Relaxed point defects in ZrIrGe (Pnma)

Each is one defect in a periodic cell, named by the atoms that it adds and removes. Nearby atoms may have rearranged, and its site needn't be the most stable one. Unless it was free, the lattice is the bulk crystal's, which may come from another functional.

One interstitial O atom (Ge8Ir8OZr8), relaxed in r2SCAN with the lattice free:
25
Lattice="13.2921 0 0.0024 19.9381 4.0409 0.0036 19.9393 0 7.6289" pbc="T T T"
Ir 14.314 1.011 0.437
Ir 7.67 1.011 0.49
Ge 11.713 1.011 0.713
Ge 18.396 1.011 0.861
Zr 23.09 2.968 1.335
Zr 29.736 3.094 1.336
Zr 26.393 3.013 2.403
Zr 33.039 3.049 2.404
Ge 15.298 1.011 2.777
Ge 21.702 1.011 2.905
Ir 24.257 1.011 3.244
O 26.318 1.011 3.225
Ir 17.692 1.011 3.268
Ir 28.877 3.003 4.248
Ir 35.523 3.06 4.249
Ge 31.358 2.987 4.739
Ge 38.004 3.075 4.74
Zr 20.047 1.011 5.208
Zr 26.656 1.011 5.258
Zr 23.379 1.011 6.193
Zr 29.965 1.011 6.165
Ge 34.731 3.027 6.68
Ge 41.377 3.035 6.681
Ir 38.874 3.005 7.098
Ir 45.52 3.057 7.099
